Relaxed crystal structures

Li2Cu2IrO6 (C2/m), relaxed in r2SCAN:
{"group": "C2/m", "cell": {"a": 5.576, "b": 8.539, "c": 5.276, "beta": 115.88}, "sites": [["Li", "4g", 0, 0.1836, 0], ["Cu", "4h", 0, 0.3378, 0.5], ["Ir", "2c", 0, 0, 0.5], ["O", "4i", 0.2332, 0, 0.3065], ["O", "8j", 0.209, 0.1686, 0.7376]]}

CuO (I4/mmm), relaxed in r2SCAN:
{"group": "I4/mmm", "cell": {"a": 2.757, "c": 5.474}, "sites": [["Cu", "2a", 0, 0, 0], ["O", "2b", 0, 0, 0.5]]}

CuO (I4/mmm), relaxed in HSE06:
{"group": "I4/mmm", "cell": {"a": 2.757, "c": 5.698}, "sites": [["Cu", "2a", 0, 0, 0], ["O", "2b", 0, 0, 0.5]]}

LiCu2O2 (Cmmm), relaxed in r2SCAN:
{"group": "Cmmm", "cell": {"a": 3.972, "b": 12.321, "c": 3.955}, "sites": [["Li", "4j", 0, 0.3202, 0.5], ["Cu", "4i", 0, 0.1508, 0], ["Cu", "2b", 0.5, 0, 0], ["Cu", "2d", 0, 0, 0.5], ["O", "4i", 0, 0.3505, 0], ["O", "4j", 0, 0.151, 0.5]]}

Li3Cu3O4 (Cmmm), relaxed in r2SCAN:
{"group": "Cmmm", "cell": {"a": 3.976, "b": 12.418, "c": 3.893}, "sites": [["Li", "4j", 0, 0.3164, 0.5], ["Li", "2d", 0, 0, 0.5], ["Cu", "4i", 0, 0.1506, 0], ["Cu", "2b", 0.5, 0, 0], ["O", "4i", 0, 0.3546, 0], ["O", "4j", 0, 0.1509, 0.5]]}

Li2Cu2O3 (P4/mmm), relaxed in r2SCAN:
{"group": "P4/mmm", "cell": {"a": 4.065, "c": 3.789}, "sites": [["Li", "1a", 0, 0, 0], ["Li", "1c", 0.5, 0.5, 0], ["Cu", "2e", 0, 0.5, 0.5], ["O", "2f", 0, 0.5, 0], ["O", "1b", 0, 0, 0.5]]}

LiCu3O4 (Cmmm), relaxed in r2SCAN:
{"group": "Cmmm", "cell": {"a": 5.511, "b": 10.397, "c": 2.724}, "sites": [["Li", "2b", 0.5, 0, 0], ["Cu", "2a", 0, 0, 0], ["Cu", "4f", 0.25, 0.25, 0.5], ["O", "4h", 0.2212, 0, 0.5], ["O", "4i", 0, 0.2788, 0]]}

LiCu2O3 (C2/m), relaxed in r2SCAN:
{"group": "C2/m", "cell": {"a": 14.755, "b": 2.754, "c": 5.655, "beta": 101.38}, "sites": [["Li", "4i", 0.6679, 0, 0.3422], ["Cu", "2a", 0, 0, 0], ["Cu", "2c", 0, 0, 0.5], ["Cu", "4i", 0.6643, 0, 0.831], ["O", "4i", 0.5229, 0, 0.2902], ["O", "4i", 0.1942, 0, 0.6405], ["O", "4i", 0.1332, 0, 0.0261]]}

LiCu3O4 (P-1), relaxed in r2SCAN:
{"group": "P-1", "cell": {"a": 5.625, "b": 5.959, "c": 3.458, "alpha": 122.17, "beta": 125.49, "gamma": 77.99}, "sites": [["Li", "1e", 0.5, 0.5, 0], ["Cu", "1c", 0, 0.5, 0], ["Cu", "1d", 0.5, 0, 0], ["Cu", "1a", 0, 0, 0], ["O", "2i", 0.7754, 0.2505, 0.2174], ["O", "2i", 0.2525, 0.2493, 0.1739]]}
